Relaxed crystal structures

LiMg2Si (Fm-3m), relaxed in r2SCAN:
{"group": "Fm-3m", "cell": {"a": 6.581}, "sites": [["Si", "4a", 0, 0, 0], ["Li", "4b", 0.5, 0.5, 0.5], ["Mg", "8c", 0.25, 0.25, 0.25]]}

LiMgBe4 (F-43m), relaxed in r2SCAN:
{"group": "F-43m", "cell": {"a": 6.413}, "sites": [["Li", "4a", 0, 0, 0], ["Mg", "4c", 0.25, 0.25, 0.25], ["Be", "16e", 0.6254, 0.6254, 0.6254]]}

LiMgBe3Al (R3m), relaxed in r2SCAN:
{"group": "R3m", "cell": {"a": 4.731, "c": 11.789}, "sites": [["Li", "3a", 0, 0, 0], ["Mg", "3a", 0, 0, 0.2436], ["Al", "3a", 0, 0, 0.6245], ["Be", "9b", 0.4997, 0.5003, 0.1232]]}

LiMgNiBe3 (R3m), relaxed in r2SCAN:
{"group": "R3m", "cell": {"a": 4.56, "c": 11.111}, "sites": [["Li", "3a", 0, 0, 0], ["Mg", "3a", 0, 0, 0.2535], ["Ni", "3a", 0, 0, 0.6265], ["Be", "9b", 0.5008, 0.4992, 0.1263]]}

LiMgCuBe3 (R3m), relaxed in r2SCAN:
{"group": "R3m", "cell": {"a": 4.589, "c": 11.374}, "sites": [["Li", "3a", 0, 0, 0], ["Mg", "3a", 0, 0, 0.2494], ["Cu", "3a", 0, 0, 0.6246], ["Be", "9b", 0.5004, 0.4996, 0.1237]]}

LiMgCuBe3 (P63mc), relaxed in r2SCAN:
{"group": "P6_3mc", "cell": {"a": 4.588, "c": 7.619}, "sites": [["Cu", "2a", 0, 0, 0], ["Be", "6c", 0.8354, 0.1646, 0.249], ["Li", "2b", "1/3", "2/3", 0.0593], ["Mg", "2b", "1/3", "2/3", 0.44]]}

LiMgCuBe3 (R-3m), relaxed in r2SCAN:
{"group": "R-3m", "cell": {"a": 4.612, "c": 22.668}, "sites": [["Cu", "3a", 0, 0, 0], ["Cu", "3b", 0, 0, 0.5], ["Li", "6c", 0, 0, 0.1857], ["Mg", "6c", 0, 0, 0.3093], ["Be", "18h", 0.5001, 0.4999, 0.2484]]}
